Relaxed structures from a DFT study of F on O's site next to N on O's site in Si2N2O (Cmc21)

They can include metastable forms, forms that only their symmetry keeps from distorting, and reference structures, such as a clean host or a free molecule. Many lattices were held, and may come from another functional. Learned potentials proposed many of the starting structures, and made any amorphous part.

A supercell with the defect (1 F, 33 N, 14 O and 32 Si atoms), relaxed in r2SCAN:
80
Lattice="8.8847 5.501 0 4.4423 -8.2515 4.8559 4.4423 2.7505 -9.7118" pbc="T T T"
Si 7.31 -0.818 -7.284
Si 6.003 1.921 -7.285
Si 11.769 1.923 -7.287
Si 10.459 4.664 -7.276
O 4.425 1.585 -7.066
O 8.88 4.329 -7.083
N 6.934 0.687 -6.529
N 10.835 0.687 -6.537
N 6.37 3.431 -6.528
N 11.389 3.431 -6.529
N 15.271 3.436 -6.534
N 10.803 6.182 -6.531
Si 11.585 -1.976 -4.897
Si 6.013 -1.91 -4.859
Si 7.313 0.835 -4.852
Si 10.469 0.845 -4.867
Si 16.177 0.838 -4.855
Si 11.759 3.59 -4.853
Si 6.006 3.563 -4.844
Si 10.453 6.337 -4.843
F 13.319 -1.652 -4.63
O 8.898 1.135 -4.617
O 13.328 3.924 -4.619
O 8.857 -4.373 -4.541
N 6.361 -3.43 -4.106
N 11.347 -3.443 -4.097
N 6.959 -0.686 -4.109
N 10.881 -0.665 -4.095
N 15.765 -0.674 -4.09
N 6.402 2.071 -4.098
N 11.397 2.073 -4.102
N 10.815 4.817 -4.106
Si 6.012 -3.565 -2.423
Si 11.742 -3.59 -2.42
Si 7.344 -0.822 -2.436
Si 10.473 -0.827 -2.417
Si 16.178 -0.824 -2.411
Si 5.961 1.861 -2.414
Si 11.755 1.937 -2.423
Si 10.44 4.68 -2.43
O 8.914 -1.215 -2.22
O 13.325 1.598 -2.17
O 8.879 4.286 -2.197
N 4.442 1.465 -2.034
N 6.936 -4.813 -1.674
N 6.395 -2.055 -1.68
N 11.413 -2.065 -1.68
N 1.818 0.704 -1.691
N 7.072 0.701 -1.694
N 10.821 0.69 -1.673
N 6.402 3.432 -1.686
N 11.39 3.447 -1.675
Si 7.309 -4.682 0.009
Si 2.886 -1.913 -0.004
Si 6.021 -1.912 -0.009
Si 11.757 -1.925 0.001
Si 1.534 0.801 -0.015
Si 7.354 0.809 -0.018
Si 10.468 0.836 0.008
Si 6.169 3.521 -0.038
O 8.879 -4.335 0.24
O 4.453 -1.583 0.258
O 13.321 -1.594 0.256
O 8.906 1.173 0.304
N 6.379 -3.426 0.744
N 11.377 -3.431 0.747
N 6.966 -0.686 0.75
N 10.826 -0.683 0.749
N 11.406 2.072 0.749
N 6.928 -6.18 0.755
N 1.94 -0.688 0.753
N 6.406 2.054 0.758
Si 7.366 -6.386 2.44
Si 6.001 -3.567 2.408
Si 11.766 -3.583 2.411
Si 10.465 -0.826 2.426
O 4.437 -3.89 2.686
O 8.896 -1.164 2.689
N 6.907 -4.818 3.166
N 11.403 -2.068 3.178

A supercell with the defect (1 F, 33 N, 14 O and 32 Si atoms), relaxed in HSE06:
80
Lattice="8.8847 5.501 0 4.4423 -8.2515 4.8559 4.4423 2.7505 -9.7118" pbc="T T T"
Si 7.305 -0.815 -7.283
Si 6.006 1.923 -7.284
Si 11.766 1.925 -7.287
Si 10.461 4.667 -7.275
O 4.426 1.605 -7.078
O 8.881 4.351 -7.096
N 6.921 0.684 -6.523
N 10.846 0.683 -6.532
N 6.384 3.428 -6.523
N 11.377 3.427 -6.524
N 15.282 3.432 -6.529
N 10.817 6.179 -6.526
Si 11.582 -1.976 -4.895
Si 6.015 -1.914 -4.857
Si 7.31 0.833 -4.85
Si 10.47 0.842 -4.866
Si 16.176 0.835 -4.854
Si 11.757 3.586 -4.851
Si 6.009 3.561 -4.842
Si 10.457 6.334 -4.842
O 8.857 -4.392 -4.551
F 13.319 -1.666 -4.641
O 8.897 1.116 -4.628
O 13.328 3.902 -4.629
N 6.373 -3.428 -4.101
N 11.337 -3.439 -4.092
N 6.947 -0.683 -4.104
N 10.891 -0.662 -4.09
N 15.756 -0.671 -4.085
N 6.414 2.075 -4.092
N 11.383 2.076 -4.097
N 10.829 4.82 -4.101
Si 6.014 -3.564 -2.422
Si 11.741 -3.587 -2.419
Si 7.341 -0.822 -2.435
Si 10.474 -0.825 -2.416
Si 16.178 -0.822 -2.41
Si 5.965 1.866 -2.412
Si 11.752 1.938 -2.422
Si 10.443 4.681 -2.429
O 8.913 -1.198 -2.232
O 13.324 1.615 -2.182
O 8.879 4.306 -2.211
N 4.442 1.493 -2.038
N 6.924 -4.817 -1.669
N 6.406 -2.06 -1.676
N 11.401 -2.068 -1.676
N 1.83 0.7 -1.686
N 7.06 0.696 -1.689
N 10.831 0.686 -1.668
N 6.418 3.43 -1.68
N 11.378 3.443 -1.67
Si 7.307 -4.684 0.01
Si 2.883 -1.915 -0.003
Si 6.023 -1.916 -0.008
Si 11.755 -1.927 0.002
Si 1.537 0.799 -0.013
Si 7.35 0.807 -0.016
Si 10.47 0.833 0.01
Si 6.172 3.521 -0.036
O 8.88 -4.355 0.227
O 4.453 -1.603 0.247
O 13.322 -1.616 0.244
O 8.906 1.152 0.295
N 6.392 -3.423 0.749
N 6.917 -6.176 0.76
N 11.364 -3.427 0.752
N 1.952 -0.683 0.758
N 6.952 -0.682 0.755
N 10.84 -0.679 0.755
N 6.417 2.057 0.762
N 11.392 2.077 0.754
Si 7.362 -6.381 2.443
Si 6.002 -3.564 2.409
Si 11.765 -3.579 2.412
Si 10.467 -0.824 2.427
O 4.435 -3.87 2.672
O 8.895 -1.146 2.676
N 6.89 -4.821 3.172
N 11.391 -2.071 3.183

A supercell with the defect (1 F, 33 N, 14 O and 32 Si atoms), relaxed in PBEsol:
80
Lattice="8.8847 5.501 0 4.4423 -8.2515 4.8559 4.4423 2.7505 -9.7118" pbc="T T T"
Si 7.315 -0.824 -7.287
Si 5.996 1.914 -7.289
Si 11.776 1.918 -7.291
Si 10.452 4.657 -7.278
O 4.423 1.544 -7.05
O 8.878 4.287 -7.064
N 6.951 0.691 -6.538
N 10.817 0.69 -6.547
N 6.347 3.434 -6.535
N 11.408 3.434 -6.537
N 15.253 3.439 -6.543
N 10.78 6.186 -6.539
Si 11.591 -1.974 -4.904
Si 6.009 -1.903 -4.862
Si 7.317 0.842 -4.855
Si 16.181 0.844 -4.859
Si 10.465 0.852 -4.871
Si 11.765 3.597 -4.855
Si 6 3.569 -4.845
Si 10.447 6.344 -4.845
F 13.318 -1.62 -4.608
O 8.898 1.174 -4.595
O 13.329 3.966 -4.597
O 8.856 -4.341 -4.517
N 6.342 -3.432 -4.116
N 11.362 -3.447 -4.104
N 6.979 -0.689 -4.118
N 10.868 -0.664 -4.103
N 15.775 -0.674 -4.098
N 6.379 2.066 -4.105
N 11.417 2.071 -4.111
N 10.795 4.814 -4.115
Si 6.009 -3.569 -2.426
Si 11.745 -3.597 -2.422
Si 7.35 -0.826 -2.439
Si 10.469 -0.832 -2.42
Si 16.18 -0.83 -2.414
Si 5.952 1.851 -2.415
Si 11.761 1.932 -2.426
Si 10.435 4.675 -2.432
O 8.915 -1.252 -2.202
O 8.88 4.247 -2.175
O 13.327 1.561 -2.149
N 4.441 1.421 -1.999
N 6.956 -4.809 -1.682
N 11.434 -2.061 -1.69
N 6.379 -2.05 -1.69
N 1.795 0.712 -1.703
N 7.093 0.708 -1.705
N 10.803 0.694 -1.682
N 6.381 3.434 -1.7
N 11.41 3.452 -1.684
Si 7.315 -4.676 0.006
Si 2.893 -1.906 -0.007
Si 6.017 -1.905 -0.013
Si 11.762 -1.918 -0.002
Si 1.527 0.806 -0.019
Si 7.36 0.817 -0.021
Si 10.463 0.843 0.005
Si 6.161 3.523 -0.045
O 8.879 -4.294 0.267
O 13.321 -1.553 0.282
O 4.455 -1.544 0.282
O 8.906 1.212 0.326
N 6.952 -6.185 0.746
N 6.359 -3.429 0.732
N 11.398 -3.435 0.736
N 1.922 -0.691 0.744
N 6.987 -0.689 0.74
N 10.805 -0.686 0.739
N 11.427 2.069 0.739
N 6.388 2.049 0.75
Si 7.375 -6.395 2.439
Si 5.996 -3.572 2.403
Si 11.773 -3.589 2.408
Si 10.461 -0.832 2.422
O 4.437 -3.928 2.709
O 8.897 -1.203 2.71
N 6.928 -4.816 3.151
N 11.421 -2.066 3.168

A supercell with the defect (1 F, 33 N, 14 O and 32 Si atoms), relaxed in RPBE:
80
Lattice="8.8847 5.501 0 4.4423 -8.2515 4.8559 4.4423 2.7505 -9.7118" pbc="T T T"
Si 7.322 -0.834 -7.289
Si 5.991 1.905 -7.29
Si 11.781 1.908 -7.292
Si 10.446 4.649 -7.279
O 4.424 1.493 -7.028
O 8.879 4.236 -7.044
N 10.789 0.695 -6.556
N 15.226 3.442 -6.552
N 6.979 0.695 -6.548
N 6.322 3.439 -6.545
N 11.433 3.439 -6.546
N 10.754 6.191 -6.549
Si 11.591 -1.966 -4.905
Si 6.002 -1.895 -4.863
Si 7.322 0.852 -4.856
Si 10.456 0.863 -4.872
Si 16.189 0.855 -4.862
Si 11.77 3.606 -4.856
Si 5.994 3.578 -4.847
Si 10.442 6.354 -4.846
F 13.32 -1.561 -4.586
O 8.896 1.232 -4.579
O 13.328 4.015 -4.581
O 8.859 -4.284 -4.508
N 11.388 -3.451 -4.113
N 7.004 -0.694 -4.128
N 10.834 -0.668 -4.111
N 15.81 -0.677 -4.106
N 6.35 2.061 -4.115
N 11.442 2.066 -4.12
N 15.202 2.064 -4.125
N 10.768 4.809 -4.125
Si 6.003 -3.579 -2.427
Si 11.752 -3.605 -2.422
Si 7.353 -0.834 -2.439
Si 10.46 -0.841 -2.419
Si 16.189 -0.839 -2.413
Si 5.94 1.84 -2.416
Si 11.767 1.923 -2.427
Si 10.43 4.667 -2.432
O 8.912 -1.299 -2.181
O 8.881 4.201 -2.156
O 13.327 1.508 -2.135
N 4.442 1.364 -1.99
N 6.984 -4.804 -1.691
N 11.46 -2.056 -1.7
N 6.351 -2.046 -1.699
N 1.775 0.716 -1.713
N 7.114 0.713 -1.715
N 10.778 0.698 -1.69
N 6.353 3.439 -1.709
N 11.435 3.456 -1.693
Si 7.322 -4.667 0.006
Si 2.898 -1.898 -0.007
Si 6.009 -1.897 -0.013
Si 11.77 -1.908 -0.004
Si 1.523 0.816 -0.022
Si 7.365 0.825 -0.024
Si 10.456 0.851 0.004
Si 6.163 3.531 -0.047
O 8.88 -4.242 0.286
O 4.454 -1.496 0.302
O 13.321 -1.497 0.297
O 8.905 1.261 0.337
N 6.981 -6.19 0.737
N 6.334 -3.435 0.723
N 11.428 -3.44 0.726
N 1.895 -0.696 0.734
N 7.011 -0.694 0.731
N 10.778 -0.692 0.73
N 6.365 2.045 0.742
N 11.451 2.064 0.73
Si 7.388 -6.407 2.438
Si 5.991 -3.583 2.403
Si 11.78 -3.599 2.406
Si 10.453 -0.842 2.421
O 4.438 -3.983 2.726
O 8.895 -1.254 2.727
N 6.959 -4.811 3.143
N 11.446 -2.062 3.159
